Relaxed surfaces of W3CaAg4O12 (P2/c)

Miller indices refer to the conventional cell with roughly a = 16.9 Å, b = 6.1 Å, c = 5.2 Å, beta = 103.2°. A slab's termination, or an adsorbate's site, needn't be the most stable one. Unless it was free, the lattice is the bulk crystal's, which may come from another functional.

A (100) slab (8 Ag, 2 Ca, 24 O and 6 W atoms), relaxed in r2SCAN with the first 16 atoms held:
40
Lattice="5.1672 0 0 0 6.0947 0 0 0 30.9104" pbc="T T F"
Ag 3.93 2.086 12.475
Ag 1.346 4.009 12.475
Ag 1.299 0.958 13.405
Ag 3.883 5.137 13.405
O 3.405 0.995 14.582
O 0.822 5.1 14.582
O 0.434 2.449 14.908
O 3.017 3.646 14.908
W 4.021 2.038 15.905
W 1.438 4.056 15.905
O 2.455 2.523 16.932
O 5.038 3.572 16.932
O 4.557 0.807 17.089
O 1.974 5.288 17.089
Ca 1.279 1.198 18.403
Ca 3.862 4.896 18.403
Ag 3.881 2.072 7.807
Ag 1.297 4.023 7.807
O 0.788 2.076 8.682
O 3.371 4.019 8.682
O 2.872 0.532 8.979
O 0.288 5.563 8.979
W 1.286 0.96 9.987
W 3.87 5.135 9.987
O 4.834 0.585 10.983
O 2.251 5.51 10.983
O 1.824 2.089 11.284
O 4.408 4.006 11.284
O 3.155 0.812 19.733
O 0.571 5.283 19.733
O 0.116 2.509 19.883
O 2.7 3.585 19.883
W 3.706 2.049 20.912
W 1.122 4.045 20.912
O 2.143 2.491 21.915
O 4.727 3.603 21.915
O 4.291 1.014 22.243
O 1.707 5.081 22.243
Ag 1.185 0.943 23.11
Ag 3.769 5.152 23.11

A (10-1) slab (16 Ag, 4 Ca, 48 O and 12 W atoms), relaxed in r2SCAN with the first 36 atoms held:
80
Lattice="6.0947 0 0 0 16.8204 0 0 0 26.2372" pbc="T T F"
O 2.449 4.907 10.976
O 5.288 9.715 11.134
O 2.092 15.513 11.297
O 5.1 4.58 11.364
W 4.056 10.898 11.672
Ag 0.958 3.402 11.839
Ca 1.198 8.4 11.827
Ag 0.958 13.398 11.814
Ag 4.009 14.328 11.769
W 0.966 16.81 11.827
Ag 4.009 2.472 11.885
W 4.056 5.903 11.982
O 5.1 12.22 12.29
O 2.092 1.287 12.357
O 5.288 7.085 12.52
O 2.449 11.893 12.677
O 5.522 0.988 12.805
O 2.523 6.928 13
O 3.572 9.868 13.237
O 0.573 15.808 13.433
O 3.646 4.903 13.56
O 0.807 9.711 13.717
O 0.995 4.576 13.948
O 4.003 15.509 13.88
W 2.038 10.894 14.255
Ag 5.137 3.398 14.423
Ca 4.896 8.396 14.41
Ag 5.137 13.394 14.398
Ag 2.086 14.324 14.352
W 5.128 16.806 14.41
Ag 2.086 2.468 14.469
W 2.038 5.899 14.565
O 4.003 1.283 14.941
O 0.995 12.216 14.873
O 0.807 7.081 15.103
O 3.646 11.889 15.261
O 0.316 16.272 8.01
O 3.446 9.979 8.062
O 3.215 6.607 8.208
O 1.272 4.668 8.544
O 0.704 9.684 8.595
O 1.464 12.315 8.59
O 3.786 15.774 8.761
O 4.51 1.626 8.871
Ag 5.914 3.235 8.875
Ag 2.458 14.179 8.869
W 2.123 10.627 9.013
Ca 4.844 8.243 9.057
W 5.217 16.737 9.161
Ag 5.536 12.475 9.269
Ag 2.435 1.787 9.404
W 2.083 5.988 9.423
O 0.761 7.153 9.798
O 3.642 11.908 10.082
O 0.581 1.057 10.259
O 3.496 7.084 10.608
O 2.405 9.951 10.733
O 5.516 15.846 10.83
O 0.579 0.951 15.408
O 3.689 6.845 15.504
O 2.599 9.712 15.629
O 5.513 15.74 15.978
O 2.452 4.888 16.155
O 5.334 9.643 16.439
W 4.012 10.809 16.814
Ag 3.66 15.009 16.833
Ag 0.559 4.322 16.969
W 0.878 0.06 17.076
W 3.971 6.169 17.224
Ca 1.25 8.554 17.18
Ag 3.636 2.618 17.368
Ag 0.181 13.562 17.363
O 1.584 15.171 17.366
O 2.309 1.022 17.476
O 4.631 4.481 17.647
O 5.39 7.112 17.643
O 4.823 12.128 17.693
O 2.879 10.189 18.029
O 5.779 0.525 18.227
O 2.648 6.817 18.175

A (41-2) slab (40 Ag, 10 Ca, 120 O and 30 W atoms), relaxed in r2SCAN with the first 76 atoms held:
200
Lattice="13.2393 0 0 -2.0066 17.4737 0 0 0 26.751" pbc="T T F"
Ag 7.252 11.95 11.245
O 10.892 9.734 11.342
W 1.641 14.472 11.449
Ca 9.051 5.711 11.536
O 3.439 13.429 11.465
Ag 12.036 0.488 11.644
O 6.316 7.226 11.578
O 8.229 2.004 11.808
W 6.357 3.044 11.792
O 11.168 7.014 11.755
O 0.399 15.734 11.755
O 9.004 13.308 11.895
Ag -1.139 11.747 11.968
O 0.811 12.972 11.988
O 5.014 4.187 12.101
O 2.44 9.524 12.089
Ag 4.424 10.744 12.098
O 7.569 9.153 12.204
O 0.508 1.877 12.258
Ag 3.653 0.286 12.364
O 5.637 1.506 12.372
O 3.063 6.843 12.361
O 5.259 15.532 12.473
Ag 7.209 16.757 12.494
O 10.305 15.196 12.566
O 10.148 4.016 12.707
W 1.719 7.986 12.669
O -0.152 9.026 12.653
O 5.671 12.769 12.706
Ag 9.28 10.542 12.817
O 1.761 3.804 12.883
Ca 12.266 5.32 12.925
W 4.429 14.032 13.012
O 2.631 15.075 12.996
O 10.425 1.296 13.119
Ag -1.181 16.553 13.216
W 9.224 2.613 13.324
O 7.415 3.693 13.277
W 6.481 7.773 13.427
O 8.29 6.693 13.474
Ag 1.64 11.306 13.535
O 5.28 9.09 13.632
W 9.269 13.828 13.738
Ca 3.439 5.066 13.826
O 11.067 12.785 13.755
O 0.705 6.582 13.868
Ag 4.418 17.318 13.934
O 5.556 6.369 14.044
O 8.027 15.09 14.045
O 2.618 1.36 14.098
W 0.746 2.4 14.082
O 3.393 12.663 14.185
Ag 6.489 11.103 14.257
O 8.439 12.327 14.278
O 12.642 3.543 14.39
O 10.068 8.879 14.379
Ag 12.052 10.1 14.387
O 8.136 1.233 14.547
O 1.958 8.508 14.493
O 0.026 0.862 14.661
O 10.691 6.199 14.65
Ag 9.274 17.115 14.653
O -0.352 14.888 14.763
Ag 1.598 16.112 14.783
O 7.476 8.382 14.943
O 4.694 14.552 14.856
O 4.537 3.372 14.996
W 9.347 7.342 14.959
O 0.06 12.125 14.996
Ag 3.669 9.897 15.107
O 9.389 3.16 15.173
Ca 6.654 4.675 15.215
W -1.182 13.388 15.302
O 10.259 14.431 15.286
O 4.813 0.652 15.409
Ag 6.447 15.909 15.506
O 0.604 8.221 7.441
O 10.913 8.865 7.432
O 5.178 9.685 7.43
O -0.399 10.923 7.534
O 3.288 14.36 7.643
O 7.456 2.775 7.738
O 0.822 16.006 7.81
O 8.352 16.072 7.769
Ag 6.118 11.578 8.033
O 3.291 17.196 8.031
W -0.648 9.253 8.11
O -0.369 4.936 8.218
O 8.262 5.386 8.191
Ag 3.092 12.301 8.158
Ag 7.562 0.765 8.349
Ca 10.149 6.687 8.416
Ag 9.477 10.01 8.5
W 2.441 15.69 8.483
O 5.49 4.87 8.591
Ag 0.188 12.648 8.586
O 6.59 13.639 8.577
Ag 11.596 0.278 8.726
O 11.237 2.428 8.83
W 7.098 4.182 8.789
W 4.39 9.114 8.921
O 3.049 10.332 8.973
W 7.453 15.232 9.017
Ag -0.813 16.243 9.04
Ca 1.183 6.576 9.086
O 3.454 7.557 9.06
O 6.182 7.862 9.09
O 5.977 16.287 9.152
O 9.129 13.972 9.267
Ag 4.352 1.233 9.371
O 12.016 7.665 9.38
W 12.132 3.921 9.453
O 0.504 2.619 9.643
O 1.383 14.086 9.595
O 7.756 10.244 9.734
O 10.645 4.89 9.829
O -0.155 9.749 9.875
Ag 4.948 13.449 9.937
O 6.151 2.573 9.999
Ag 9.564 1.851 10.099
O 8.739 7.58 10.087
O 10.674 16.229 10.176
O 2.336 4.727 10.278
O 2.793 15.884 10.331
W 7.271 8.567 10.371
O 5.274 9.646 10.441
Ca 4.522 5.94 10.453
O 11.506 13.515 10.503
O 7.516 4.41 10.636
Ag 1.536 11.125 10.589
W 10.099 14.527 10.71
O 8.074 15.668 10.7
O 2.925 2.066 10.822
Ag 4.665 17.27 10.903
W 1.611 3.237 11.01
O -0.291 4.367 11.067
O 0.692 7.349 11.178
W 12.088 8.421 11.177
W 3.617 1.965 15.574
O 1.773 3.036 15.573
O 2.756 6.019 15.684
W 0.855 7.148 15.741
Ag 9.033 10.59 15.848
O -0.459 8.319 15.929
W 3.599 13.333 16.041
O 8.189 5.976 16.115
O 5.624 12.192 16.051
O 2.193 14.344 16.248
Ag -1.077 16.735 16.162
O 10.431 0.74 16.31
Ca 11.183 4.446 16.298
W 8.434 1.819 16.38
O 10.905 11.976 16.42
O 0.13 5.659 16.473
O 3.024 11.63 16.575
O 6.966 2.805 16.664
Ag 6.141 8.535 16.652
O 9.554 7.813 16.752
Ag 8.75 14.411 16.814
O 2.62 0.637 16.876
O 5.06 5.496 16.922
O 7.949 0.142 17.017
O 1.962 7.767 17.108
O -0.923 13.774 17.155
W 3.573 6.464 17.298
O 3.689 2.721 17.371
Ag 11.353 9.153 17.38
O 4.569 13.888 17.484
O 7.722 11.573 17.599
O 9.523 2.524 17.661
O 12.251 2.829 17.691
Ca 1.282 3.81 17.665
Ag 1.272 11.616 17.711
W 6.246 12.627 17.734
O 12.656 0.054 17.778
W 11.315 1.272 17.83
O 4.467 7.958 17.921
W 8.607 6.204 17.962
Ag 4.109 10.108 18.025
O 10.215 5.516 18.16
O 7.109 14.22 18.174
Ag 0.271 15.212 18.165
Ag 6.228 0.376 18.251
Ca 5.556 3.699 18.335
W 11.257 12.169 18.268
Ag 8.143 9.621 18.402
O 2.834 5.449 18.533
W 3.114 1.133 18.641
O 7.443 5 18.56
Ag 10.607 15.558 18.593
O 10.407 10.663 18.72
Ag 7.58 16.281 18.718
O -0.363 11.854 18.941
O 8.248 7.611 19.013
O 5.346 11.787 18.982
O 10.41 13.5 19.108
O 0.858 16.936 19.217
O 10.527 0.701 19.321
O 4.792 1.521 19.318
O 1.862 2.165 19.31
